Relaxed structures from a DFT study of Na on Ga's site at the threading screw (c-type) dislocation in GaN (P63mc)

They can include metastable forms and reference structures, such as a clean host or a free molecule. Learned potentials proposed many of the starting structures, and made any amorphous part.

The defect in the dipole's cell (Ga335N336Na, charge -1, net moment 1 μB), relaxed in r2SCAN:
672
Lattice="17.5781 -19.2567 2.5678 20.6375 19.2567 -2.5087 0 0 10.3674" pbc="T T T"
N 15.38 13.302 -1.418
N 16.967 10.533 -1.349
N 23.316 10.56 -1.296
N 24.896 13.328 -1.288
N 20.141 10.55 -1.245
N 18.545 13.314 -1.204
N 21.722 13.323 -1.166
N 20.111 16.087 -0.965
N 23.29 16.093 -0.996
Ga 13.751 8.699 -0.926
Ga 26.528 8.723 -0.865
Ga 15.346 11.457 -0.818
Ga 15.346 5.95 -0.66
Ga 16.943 8.704 -0.689
Ga 23.335 8.724 -0.654
Ga 24.927 11.475 -0.724
Ga 24.935 5.98 -0.647
Ga 20.139 8.716 -0.595
Ga 18.536 11.462 -0.628
Ga 21.732 11.47 -0.597
Ga 16.928 14.219 -0.599
Ga 18.545 5.963 -0.505
Ga 21.74 5.976 -0.498
Ga 20.124 14.217 -0.474
Ga 23.319 14.222 -0.512
N 4.253 3.24 -0.255
Ga 16.956 3.214 -0.322
Ga 20.15 3.225 -0.267
Ga 23.339 3.241 -0.322
Ga 18.505 16.969 -0.271
Ga 21.696 16.968 -0.237
N 32.974 3.334 -0.061
Ga 12.196 0.463 0.022
Ga 15.385 0.469 -0.004
Ga 18.57 0.472 0.012
Ga 21.741 0.484 0.025
Ga 24.885 0.515 0.009
N 7.495 3.229 0.057
N 9.261 0.389 0.235
Ga 2.635 2.287 0.225
Ga 17.008 -2.281 0.328
Ga 23.384 -2.263 0.385
Ga 5.827 2.285 0.351
Ga 34.461 2.299 0.359
N 28.24 -3.178 0.466
Ga 13.825 -2.281 0.486
Na 31.394 1.875 0.455
N 9.051 5.947 0.499
N 31.226 5.977 0.507
Ga 26.562 -2.238 0.607
N 10.619 8.7 0.688
Ga 24.978 -5.019 0.778
N 8.946 -3.143 0.781
N 10.738 3.213 0.806
N 29.546 3.226 0.835
Ga 32.885 5.007 0.83
N 29.656 8.74 0.76
N 7.429 -5.923 0.927
Ga 12.243 -5.02 0.915
Ga 10.632 -2.242 0.942
Ga 9.049 2.384 0.871
Ga 7.391 5.03 0.869
N 12.221 5.942 0.968
N 28.058 5.984 0.976
N 13.793 8.694 1.03
Ga 26.566 -7.788 1.072
N 31.37 -3.155 1.096
Ga 8.985 7.777 1.144
N 26.483 8.739 1.09
N 15.392 11.438 1.136
Ga 10.65 -7.768 1.153
Ga 28.15 -5.003 1.167
N 24.899 11.499 1.231
N 5.811 -3.163 1.317
N 15.372 5.919 1.297
N 24.906 5.956 1.308
N 16.965 8.685 1.266
N 23.316 8.721 1.3
N 18.555 11.461 1.324
Ga 29.74 -7.788 1.429
Ga 9.062 -4.983 1.37
N 13.8 3.137 1.438
N 26.484 3.175 1.388
Ga 10.582 5.023 1.388
Ga 29.711 5.032 1.389
N 20.14 8.704 1.359
N 21.727 11.479 1.356
N 16.978 14.223 1.353
N 23.309 14.253 1.443
Ga 7.478 -7.77 1.511
N 34.509 -3.158 1.484
Ga 29.741 -2.177 1.503
N 18.553 5.932 1.45
N 21.732 5.947 1.457
Ga 12.163 7.786 1.53
N 20.14 14.237 1.479
Ga 31.326 -5.022 1.645
N 16.973 3.166 1.635
N 23.332 3.183 1.635
Ga 28.114 7.812 1.577
Ga 13.757 10.536 1.632
N 7.16 -0.371 1.663
N 28.232 0.374 1.727
N 20.154 3.179 1.689
Ga 26.522 10.57 1.731
N 18.553 16.999 1.681
N 21.714 17.003 1.717
Ga 5.875 -5.03 1.789
N 1.014 -0.407 1.841
N 4.159 -0.39 1.802
N 32.814 -0.311 1.815
Ga 15.347 7.782 1.834
Ga 15.369 13.259 1.814
Ga 7.394 -2.252 1.891
N 36.046 -0.399 1.891
Ga 28.142 2.313 1.9
Ga 13.752 5.028 1.866
Ga 26.537 5.055 1.857
Ga 24.934 7.811 1.869
Ga 16.951 10.527 1.881
Ga 23.334 10.56 1.933
Ga 24.927 13.32 1.94
N 29.534 -0.259 2.049
N 12.25 0.291 1.978
N 15.413 0.396 1.952
N 18.588 0.42 1.968
N 21.773 0.426 1.982
N 24.972 0.417 1.972
Ga 18.546 7.791 1.997
Ga 21.741 7.804 2.01
Ga 20.141 10.546 1.984
Ga 18.542 13.288 2.022
Ga 32.884 -2.25 2.098
Ga 12.229 2.22 2.054
Ga 16.951 5.042 2.099
Ga 23.342 5.059 2.104
Ga 21.732 13.303 2.063
N 18.625 -16.022 2.242
Ga 4.244 -2.279 2.185
N 2.615 2.352 2.182
Ga 20.148 5.051 2.171
Ga 23.318 16.059 2.23
N 15.443 -16.029 2.294
N 17.017 -2.333 2.283
N 20.208 -2.324 2.266
N 23.41 -2.322 2.344
Ga 8.802 0.344 2.309
Ga 15.381 2.289 2.32
Ga 24.945 2.318 2.311
N 5.802 2.379 2.3
N 34.402 2.369 2.339
Ga 20.123 16.045 2.262
N 13.836 -2.358 2.438
Ga 18.566 2.301 2.404
Ga 21.755 2.31 2.409
N 17.006 -13.283 2.498
N 20.213 -13.284 2.506
N 18.614 -5.066 2.487
N 21.811 -5.063 2.534
N 18.61 -10.545 2.605
N 17.014 -7.804 2.632
N 20.213 -7.805 2.616
N 15.419 -5.075 2.589
N 26.642 -2.343 2.586
Ga 2.591 0.462 2.581
Ga 5.711 0.474 2.582
Ga 34.445 0.467 2.64
Ga 37.636 0.457 2.649
N 23.424 -13.291 2.688
N 13.809 -13.243 2.655
N 15.412 -10.533 2.686
N 21.815 -10.547 2.681
N 25.007 -5.054 2.733
Ga 17.006 -0.451 2.705
Ga 20.184 -0.443 2.71
Ga 23.374 -0.431 2.74
Ga 31.284 0.625 2.66
Ga 17.028 -16.976 2.791
N 13.813 -7.807 2.802
N 23.412 -7.803 2.751
Ga 13.845 -0.457 2.756
Ga 26.58 -0.428 2.755
N 8.963 2.271 2.827
N 31.06 2.509 2.825
N 7.42 5.058 2.823
N 32.832 5.111 2.808
N 25.014 -10.556 2.911
N 12.199 -10.524 2.921
N 12.232 -5.085 2.867
N 10.678 -2.419 2.902
N 26.6 -7.806 3.027
Ga 18.617 -3.198 2.982
Ga 21.804 -3.189 3.017
Ga 4.196 3.211 2.971
Ga 15.41 -14.225 3.109
Ga 18.604 -14.222 3.053
Ga 21.79 -14.222 3.143
N 10.608 -7.763 3.11
N 28.2 -5.073 3.125
Ga 15.444 -3.207 3.071
Ga 10.714 -0.533 3.108
N 9.03 7.763 3.102
Ga 17.014 -11.47 3.234
Ga 20.199 -11.467 3.237
Ga 17.029 -5.956 3.207
Ga 20.209 -5.951 3.183
Ga 25.002 -3.169 3.185
Ga 32.803 3.238 3.209
Ga 15.433 -8.711 3.346
Ga 18.613 -8.711 3.256
Ga 21.796 -8.708 3.32
Ga 23.39 -5.944 3.307
N 9.009 -4.987 3.33
Ga 7.374 3.178 3.269
N 10.627 4.97 3.349
N 29.606 5.075 3.348
Ga 13.833 -11.453 3.391
Ga 23.382 -11.47 3.398
N 29.786 -7.803 3.386
Ga 13.853 -5.97 3.39
Ga 12.302 -3.237 3.369
Ga 24.973 -8.715 3.532
N 7.432 -7.75 3.468
N 29.925 -2.479 3.451
N 12.205 7.749 3.488
N 28.061 7.813 3.535
Ga 12.238 -8.7 3.58
Ga 26.557 -5.956 3.593
N 31.417 -5.089 3.596
N 13.792 10.523 3.588
Ga 10.654 -11.468 3.7
Ga 10.654 -5.93 3.735
N 5.844 -4.978 3.747
Ga 28.191 -3.239 3.679
Ga 8.977 5.923 3.723
Ga 31.277 5.964 3.728
N 26.486 10.572 3.686
N 7.428 -2.17 3.85
N 13.797 4.985 3.824
N 26.463 5.048 3.816
N 15.378 7.761 3.79
N 24.897 7.805 3.824
N 16.969 10.529 3.834
N 15.384 13.291 3.765
Ga 9.064 -8.691 3.917
Ga 28.151 -8.715 3.858
N 27.943 2.263 3.854
Ga 10.572 8.696 3.915
N 20.144 10.546 3.937
N 23.315 10.562 3.888
N 24.896 13.331 3.896
Ga 29.752 -5.967 4.009
Ga 9.077 -3.163 3.985
N 32.994 -2.258 4.04
N 12.242 2.178 3.999
Ga 10.563 3.137 3.999
Ga 29.601 3.248 3.975
N 18.556 7.777 3.95
N 21.728 7.793 3.963
Ga 29.702 8.728 3.986
N 18.555 13.302 3.975
N 21.725 13.321 4.017
N 4.254 -2.232 4.14
Ga 29.723 -0.697 4.117
N 16.968 5.011 4.054
N 20.142 5.027 4.125
N 23.307 5.039 4.058
Ga 7.477 -5.928 4.154
Ga 12.154 5.931 4.195
Ga 28.103 5.992 4.211
N 20.12 16.079 4.217
N 23.293 16.093 4.187
Ga 31.4 -3.3 4.349
N 15.383 2.248 4.274
N 24.87 2.284 4.265
Ga 13.75 8.697 4.258
Ga 26.52 8.736 4.32
N 18.559 2.266 4.358
N 21.727 2.276 4.363
Ga 15.348 11.45 4.367
Ga 5.893 -3.175 4.541
N 2.643 0.502 4.534
N 5.847 0.535 4.515
Ga 15.345 5.949 4.524
Ga 24.924 5.987 4.536
Ga 16.943 8.701 4.495
Ga 23.331 8.727 4.53
Ga 24.925 11.479 4.46
N 31.311 0.435 4.615
N 34.506 0.498 4.593
N 37.674 0.494 4.603
Ga 26.501 3.255 4.62
Ga 20.138 8.715 4.589
Ga 18.539 11.454 4.554
Ga 21.732 11.469 4.586
Ga 16.941 14.199 4.582
N 16.995 -16.913 4.75
Ga 34.525 -3.225 4.702
N 13.776 -0.505 4.712
N 16.977 -0.488 4.66
N 20.157 -0.481 4.664
N 23.311 -0.48 4.692
N 26.396 -0.488 4.713
Ga 13.743 3.2 4.661
Ga 18.543 5.963 4.679
Ga 21.736 5.977 4.686
Ga 20.127 14.211 4.71
Ga 23.32 14.223 4.672
N 18.599 -3.224 4.937
Ga 7.503 -0.403 4.902
Ga 27.999 0.527 4.93
N 4.247 3.239 4.928
Ga 16.954 3.214 4.861
Ga 20.144 3.225 4.917
Ga 23.324 3.243 4.863
Ga 18.515 16.956 4.914
Ga 21.701 16.965 4.946
N 18.6 -14.174 5.008
N 15.393 -3.228 5.028
N 21.802 -3.223 4.973
Ga 32.906 -0.494 5.014
Ga 4.252 -0.448 5.035
N 15.398 -14.173 5.069
N 21.798 -14.168 5.096
N 20.21 -5.964 5.137
N 25.008 -3.223 5.145
Ga 1.05 -0.459 5.069
Ga 36.078 -0.467 5.117
N 10.463 -0.403 5.089
N 17.004 -11.439 5.189
N 20.206 -11.439 5.19
N 18.609 -8.702 5.21
N 17.006 -5.962 5.161
Ga 12.196 0.463 5.206
Ga 15.384 0.469 5.18
Ga 18.568 0.472 5.195
Ga 21.739 0.483 5.209
Ga 24.881 0.511 5.191
N 7.493 3.228 5.24
N 32.808 3.23 5.19
N 13.803 -11.427 5.347
N 15.405 -8.697 5.3
N 21.812 -8.706 5.274
N 13.796 -5.956 5.346
N 23.415 -5.968 5.264
N 12.167 -3.201 5.333
N 23.408 -11.453 5.353
N 9.261 0.39 5.418
Ga 2.627 2.288 5.408
Ga 15.39 -16.054 5.516
Ga 18.59 -16.051 5.471
N 12.198 -8.691 5.537
N 25.011 -8.725 5.488
Ga 17.008 -2.282 5.512
Ga 20.195 -2.277 5.494
Ga 5.824 2.286 5.534
Ga 34.457 2.27 5.538
N 26.61 -5.971 5.55
N 28.227 -3.199 5.634
Ga 23.381 -2.265 5.569
Ga 17.002 -13.304 5.724
Ga 20.188 -13.298 5.735
N 10.603 -11.444 5.659
N 10.59 -5.928 5.694
Ga 18.611 -5.033 5.717
Ga 13.825 -2.28 5.67
N 9.05 5.945 5.682
N 31.218 5.975 5.686
Ga 18.604 -10.545 5.834
N 28.197 -8.733 5.815
Ga 20.203 -7.788 5.846
Ga 15.426 -5.035 5.819
Ga 21.797 -5.029 5.762
Ga 26.558 -2.243 5.788
Ga 13.824 -13.294 5.872
Ga 23.372 -13.305 5.914
Ga 15.422 -10.543 5.916
Ga 21.789 -10.545 5.91
N 9.018 -8.689 5.874
Ga 17.018 -7.788 5.863
Ga 31.272 2.272 5.892
N 29.586 3.21 5.918
N 10.617 8.695 5.871
N 29.655 8.736 5.943
Ga 13.833 -7.787 6.032
Ga 23.388 -7.789 5.98
N 29.792 -5.961 5.966
Ga 24.977 -5.022 5.96
N 8.947 -3.142 5.964
N 10.737 3.212 5.99
Ga 32.871 5.035 6.034
Ga 24.975 -10.559 6.139
Ga 12.237 -10.538 6.148
N 7.429 -5.92 6.111
Ga 12.243 -5.019 6.098
Ga 10.633 -2.242 6.126
Ga 9.048 2.384 6.054
Ga 7.39 5.029 6.053
N 12.221 5.94 6.152
N 28.071 5.964 6.169
N 13.792 8.69 6.214
Ga 10.65 -7.765 6.336
Ga 26.563 -7.793 6.254
Ga 28.142 -5.02 6.35
N 31.391 -3.179 6.276
Ga 8.983 7.774 6.328
N 26.488 8.732 6.276
N 15.393 11.428 6.32
N 16.967 8.68 6.45
N 24.902 11.496 6.416
N 5.813 -3.162 6.5
N 15.373 5.917 6.481
N 24.911 5.951 6.492
N 20.143 8.699 6.543
N 23.319 8.717 6.484
N 18.561 11.449 6.508
N 21.73 11.476 6.54
N 16.994 14.188 6.534
Ga 29.74 -7.793 6.613
Ga 9.062 -4.981 6.553
N 13.8 3.136 6.622
N 26.516 3.163 6.582
Ga 10.581 5.022 6.571
Ga 29.72 5.018 6.567
N 18.554 5.93 6.634
N 21.735 5.944 6.641
N 23.312 14.251 6.626
Ga 7.477 -7.766 6.695
N 34.539 -3.192 6.653
Ga 29.712 -2.25 6.659
Ga 12.163 7.784 6.713
N 20.144 14.231 6.664
Ga 31.33 -5.036 6.838
N 7.161 -0.371 6.847
N 16.973 3.165 6.819
N 23.338 3.182 6.82
Ga 28.119 7.803 6.763
Ga 13.756 10.532 6.815
N 28.225 0.367 6.897
N 20.156 3.178 6.873
Ga 26.524 10.565 6.915
N 18.555 16.986 6.868
N 21.718 17 6.9
Ga 5.875 -5.029 6.972
N 1.024 -0.41 7.024
N 4.163 -0.39 6.985
N 32.92 -0.409 6.959
Ga 26.539 5.049 7.045
Ga 15.348 7.78 7.018
Ga 15.371 13.25 6.996
Ga 7.395 -2.252 7.074
N 36.073 -0.415 7.076
N 15.413 0.396 7.136
Ga 28.174 2.305 7.104
Ga 13.751 5.027 7.05
Ga 24.936 7.806 7.054
Ga 16.953 10.522 7.064
Ga 23.337 10.557 7.118
Ga 24.929 13.318 7.124
N 29.498 -0.323 7.196
N 12.25 0.29 7.162
N 18.588 0.419 7.152
N 21.773 0.426 7.166
N 24.973 0.412 7.154
Ga 12.229 2.219 7.238
Ga 18.547 7.788 7.181
Ga 21.743 7.801 7.195
Ga 20.145 10.54 7.169
Ga 18.553 13.271 7.208
Ga 21.735 13.3 7.247
Ga 32.922 -2.311 7.278
Ga 16.952 5.041 7.283
Ga 23.345 5.057 7.29
N 18.611 -16.021 7.425
Ga 4.246 -2.279 7.368
N 2.621 2.351 7.364
Ga 20.15 5.05 7.356
Ga 20.128 16.042 7.446
Ga 23.321 16.057 7.414
N 15.401 -16.019 7.472
N 17.016 -2.334 7.467
N 20.206 -2.324 7.45
N 23.405 -2.323 7.528
Ga 8.803 0.344 7.492
Ga 15.382 2.289 7.504
Ga 24.953 2.312 7.492
N 34.462 2.342 7.491
N 5.805 2.379 7.483
N 13.836 -2.359 7.622
Ga 18.567 2.301 7.588
Ga 21.758 2.309 7.594
N 17 -13.286 7.681
N 20.21 -13.285 7.689
N 18.612 -5.068 7.671
N 21.807 -5.064 7.717
N 13.792 -13.279 7.83
N 18.607 -10.547 7.788
N 17.011 -7.808 7.816
N 20.21 -7.807 7.8
N 15.418 -5.076 7.773
N 26.632 -2.351 7.767
Ga 31.372 0.443 7.793
Ga 34.476 0.443 7.83
Ga 2.596 0.462 7.765
Ga 5.713 0.474 7.766
Ga 37.65 0.453 7.831
N 23.422 -13.294 7.871
N 15.404 -10.545 7.87
N 21.812 -10.549 7.864
N 23.409 -7.806 7.935
N 25.001 -5.059 7.916
Ga 13.845 -0.457 7.94
Ga 17.006 -0.451 7.889
Ga 20.184 -0.444 7.894
Ga 23.373 -0.433 7.924
Ga 26.578 -0.437 7.944
N 31.278 2.355 7.898
Ga 17.009 -16.97 7.97
N 13.812 -7.811 7.985
N 8.964 2.271 8.011
N 7.421 5.059 8.007
N 32.843 5.11 7.968
N 25.011 -10.561 8.094
N 12.197 -10.531 8.105
N 12.232 -5.087 8.051
N 10.679 -2.42 8.086
Ga 18.601 -14.221 8.237
N 26.591 -7.821 8.209
Ga 18.615 -3.199 8.166
Ga 21.8 -3.19 8.201
Ga 4.199 3.211 8.155
Ga 15.41 -14.225 8.304
Ga 21.788 -14.223 8.326
N 10.609 -7.766 8.294
N 28.175 -5.113 8.305
Ga 15.443 -3.208 8.255
Ga 10.715 -0.534 8.293
N 9.03 7.764 8.286
Ga 17.012 -11.472 8.419
Ga 20.197 -11.468 8.42
Ga 18.611 -8.713 8.44
Ga 17.027 -5.959 8.391
Ga 20.206 -5.952 8.367
Ga 24.993 -3.173 8.367
Ga 32.912 3.221 8.425
Ga 15.429 -8.718 8.53
Ga 21.793 -8.71 8.504
Ga 23.385 -5.947 8.491
N 9.01 -4.989 8.514
Ga 7.375 3.178 8.453
N 10.627 4.97 8.533
N 29.651 4.998 8.534
Ga 13.827 -11.468 8.575
Ga 23.379 -11.473 8.582
N 29.783 -7.814 8.57
Ga 13.853 -5.972 8.574
Ga 12.302 -3.238 8.553
N 29.872 -2.61 8.564
Ga 24.967 -8.723 8.716
N 7.433 -7.752 8.652
N 12.205 7.75 8.672
N 28.074 7.788 8.718
Ga 12.238 -8.704 8.764
Ga 26.539 -5.977 8.78
N 31.416 -5.112 8.785
N 13.792 10.526 8.772
Ga 10.651 -11.467 8.888
Ga 10.655 -5.932 8.919
N 5.845 -4.979 8.93
Ga 28.151 -3.286 8.866
Ga 8.977 5.924 8.906
Ga 31.3 5.944 8.918
N 26.49 10.562 8.87
Ga 28.148 -8.721 9.041
N 7.428 -2.171 9.033
N 13.797 4.985 9.008
N 26.476 5.032 8.997
N 15.379 7.762 8.974
N 24.902 7.798 9.008
Ga 9.064 -8.694 9.102
N 28.035 2.256 9.072
N 18.556 7.778 9.134
N 21.73 7.793 9.148
Ga 10.572 8.698 9.099
Ga 29.746 -5.977 9.19
Ga 9.078 -3.164 9.169
N 33.026 -2.363 9.214
Ga 29.666 -0.829 9.205
N 12.242 2.178 9.183
Ga 10.564 3.137 9.183
Ga 29.731 3.182 9.226
N 16.969 5.012 9.238
N 23.314 5.038 9.242
Ga 29.706 8.72 9.172
Ga 7.477 -5.929 9.338
N 4.255 -2.233 9.324
N 20.144 5.027 9.309
N 24.892 2.282 9.442
Ga 12.154 5.931 9.379
Ga 28.126 5.958 9.393
Ga 31.38 -3.306 9.519
N 15.385 2.248 9.458
N 18.562 2.267 9.542
N 21.736 2.277 9.547
N 31.285 0 9.595
Ga 5.894 -3.176 9.725
N 2.644 0.5 9.718
N 5.848 0.535 9.698
N 16.978 -0.488 9.843
N 20.159 -0.48 9.848
N 34.478 0.472 9.788
N 37.672 0.488 9.786
Ga 13.744 3.2 9.845
Ga 26.535 3.241 9.801
N 17.012 -16.916 9.926
Ga 34.545 -3.269 9.891
N 13.777 -0.505 9.896
N 23.315 -0.478 9.876
N 26.398 -0.483 9.904
N 18.6 -3.224 10.121
Ga 7.503 -0.404 10.086
Ga 28.045 0.469 10.125
N 18.603 -14.173 10.192
N 15.393 -3.228 10.212
N 21.804 -3.222 10.157
Ga 32.903 -0.59 10.177
Ga 4.253 -0.45 10.219
N 15.402 -14.176 10.259
N 21.799 -14.167 10.28
N 17.006 -5.962 10.345
N 20.211 -5.963 10.321
N 25.012 -3.222 10.328
Ga 1.05 -0.462 10.253
Ga 36.07 -0.47 10.298
N 10.463 -0.404 10.273
N 17.005 -11.439 10.373
N 20.207 -11.438 10.374
N 18.609 -8.701 10.394
N 23.416 -5.967 10.448
N 23.408 -11.452 10.537
N 13.806 -11.43 10.528
N 15.406 -8.697 10.483
N 21.813 -8.706 10.458
N 13.796 -5.958 10.53
N 12.167 -3.202 10.517
Ga 15.417 -16.063 10.706
Ga 18.599 -16.051 10.654
N 12.198 -8.695 10.72
N 25.012 -8.723 10.673
N 26.613 -5.966 10.739
Ga 20.196 -2.277 10.678
N 10.605 -11.458 10.844
Ga 17.005 -13.303 10.911
Ga 20.189 -13.297 10.919
N 10.59 -5.93 10.878
Ga 18.611 -5.032 10.901
Ga 21.798 -5.029 10.946
Ga 18.604 -10.545 11.019
N 28.197 -8.731 10.999
Ga 17.019 -7.788 11.047
Ga 20.203 -7.787 11.03
Ga 15.426 -5.035 11.003
Ga 13.825 -13.296 11.071
Ga 23.373 -13.304 11.098
Ga 15.423 -10.543 11.1
Ga 21.79 -10.545 11.094
N 9.019 -8.696 11.058
N 29.791 -5.957 11.149
Ga 13.833 -7.788 11.216
Ga 23.388 -7.788 11.164
Ga 24.976 -10.557 11.323
Ga 12.239 -10.543 11.332
